Relaxed point defects in Cs11Sb3O13 (P-1)

Each is one defect in a periodic cell, named by the atoms that it adds and removes. Nearby atoms may have rearranged, and its site needn't be the most stable one. Unless it was free, the lattice is the bulk crystal's, which may come from another functional.

One interstitial O atom (Cs22O27Sb6), relaxed in r2SCAN with the lattice free:
55
Lattice="0.294 -0.0595 -6.8482 -0.8983 -9.1699 -0.04 -23.1782 0.0705 0.2965" pbc="T T T"
O -9.933 -6.041 -6.749
O -13.529 -3.146 -6.656
O -16.608 -2.855 -6.646
O -1.671 -5.263 -6.195
O -1.955 -8.361 -6.099
O -17.101 -7.539 -5.953
O -20.133 -7.154 -5.949
Cs -0.918 -2.237 -5.887
Cs -4.708 -4.22 -5.758
Sb -8.373 -6.235 -5.681
Cs -5.3 -8.725 -5.622
Sb -1.885 -6.773 -5.085
Cs -11.33 -3.988 -5.013
Cs -11.528 -8.475 -4.88
O -8.408 -7.904 -4.807
Sb -18.616 -7.326 -4.837
Cs -15.18 -5.512 -4.775
Cs -7.607 -1.785 -4.776
Cs -14.539 -0.619 -4.796
Cs -21.493 -4.771 -4.461
O -8.33 -4.829 -4.421
Cs -21.08 -0.069 -4.421
O -3.484 -6.59 -4.091
Cs -17.693 -2.721 -3.925
O -18.403 -5.761 -3.804
O -18.808 -8.846 -3.739
O -23.621 -6.795 -3.563
O -10.457 -1.957 -3.539
O -13.724 -7.641 -3.358
O -5.235 -3.162 -3.024
O -23.247 -2.196 -2.765
Cs -5.937 -6.162 -2.653
O -9.652 -1.016 -2.746
O -4.938 -0.076 -2.623
O -20.215 -2.526 -2.524
Cs -2.152 -4.321 -2.201
Cs -2.666 -9.011 -2.148
O -15.25 -1.529 -2.069
Cs -16.311 -7.575 -1.875
O -15.527 -4.611 -1.87
Cs -8.812 -8.385 -1.771
Sb -5.076 -1.755 -1.774
Cs -8.74 -3.61 -1.72
Cs -12.71 -5.769 -1.61
Cs -12.24 -0.792 -1.618
Sb -21.819 -2.365 -1.533
Cs -18.923 -4.89 -0.923
Sb -15.374 -3.002 -0.893
Cs -18.545 -0.433 -0.869
Cs -22.79 -6.89 -0.732
O -3.531 -2.02 -0.717
O -6.56 -1.753 -0.602
O -22.055 -3.922 -0.495
O -21.726 -0.827 -0.446
O -7.137 -6.11 0.055
